Relaxed structures: PdAgSn2

Films of PdAgSn2 were cut with (10-10) or (11-20) faces. Each has the bulk's composition, and bare surfaces. The in-plane lattice was held at the bulk's, and all atoms relaxed.

PdAgSn2 (P-3m1), relaxed in r2SCAN:
{"group": "P-3m1", "cell": {"a": 4.2, "c": 5.639}, "sites": [["Ag", "1b", 0, 0, 0.5], ["Pd", "1a", 0, 0, 0], ["Sn", "2d", "1/3", "2/3", 0.2237]]}

The (10-10) surface of PdAgSn2 (P-3m1), 10.8 Å film, relaxed in r2SCAN:
12
Lattice="4.1992 0 0 0 5.6398 0 0 0 22.619" pbc="T T F"
Sn 0 1.273 6.618
Pd 2.1 0.059 7.723
Ag 2.1 2.879 7.725
Sn 0 4.373 8.839
Sn 2.1 1.24 10.104
Pd 0 0 11.31
Ag 0 2.82 11.31
Sn 2.1 4.4 12.515
Sn 0 1.267 13.78
Ag 2.1 2.761 14.894
Pd 2.1 5.58 14.896
Sn 0 4.367 16.001

The (10-10) surface of PdAgSn2 (P-3m1), 10.8 Å film, relaxed in PBEsol:
12
Lattice="4.1653 0 0 0 5.5887 0 0 0 22.619" pbc="T T F"
Sn 0 1.256 6.661
Ag 2.083 2.84 7.725
Pd 2.083 0.035 7.755
Sn 0 4.298 8.872
Sn 2.083 1.256 10.113
Pd 0 0 11.31
Ag 0 2.794 11.31
Sn 2.083 4.333 12.506
Sn 0 1.291 13.747
Ag 2.083 2.749 14.894
Pd 2.083 5.554 14.864
Sn 0 4.333 15.958

The (11-20) surface of PdAgSn2 (P-3m1), 10.4 Å film, relaxed in r2SCAN:
20
Lattice="5.6398 0 0 0 7.2732 0 0 0 21.3303" pbc="T T F"
Sn 4.511 1.218 6.47
Pd 0 3.637 6.547
Sn 1.129 6.056 6.47
Ag 2.82 3.637 6.569
Ag 2.82 0 8.376
Sn 1.236 2.404 8.558
Sn 4.404 4.869 8.558
Pd 0 0 8.698
Sn 4.239 1.207 10.665
Pd 0 3.637 10.665
Ag 2.82 3.637 10.665
Sn 1.401 6.066 10.665
Pd 0 0 12.632
Sn 1.236 2.404 12.772
Sn 4.404 4.869 12.772
Ag 2.82 0 12.954
Pd 0 3.637 14.784
Ag 2.82 3.637 14.761
Sn 4.511 1.218 14.86
Sn 1.129 6.056 14.86

The (11-20) surface of PdAgSn2 (P-3m1), 10.4 Å film, relaxed in PBEsol:
20
Lattice="5.5887 0 0 0 7.2146 0 0 0 21.3303" pbc="T T F"
Sn 4.406 1.232 6.504
Sn 1.182 5.982 6.504
Pd 0 3.607 6.579
Ag 2.794 3.607 6.564
Ag 2.794 0 8.442
Sn 1.261 2.392 8.575
Sn 4.328 4.823 8.575
Pd 0 0 8.657
Sn 4.229 1.187 10.665
Pd 0 3.607 10.665
Ag 2.794 3.607 10.665
Sn 1.36 6.027 10.665
Pd 0 0 12.674
Sn 1.261 2.392 12.756
Sn 4.328 4.823 12.756
Ag 2.794 0 12.888
Sn 4.406 1.232 14.826
Pd 0 3.607 14.751
Ag 2.794 3.607 14.767
Sn 1.182 5.982 14.826
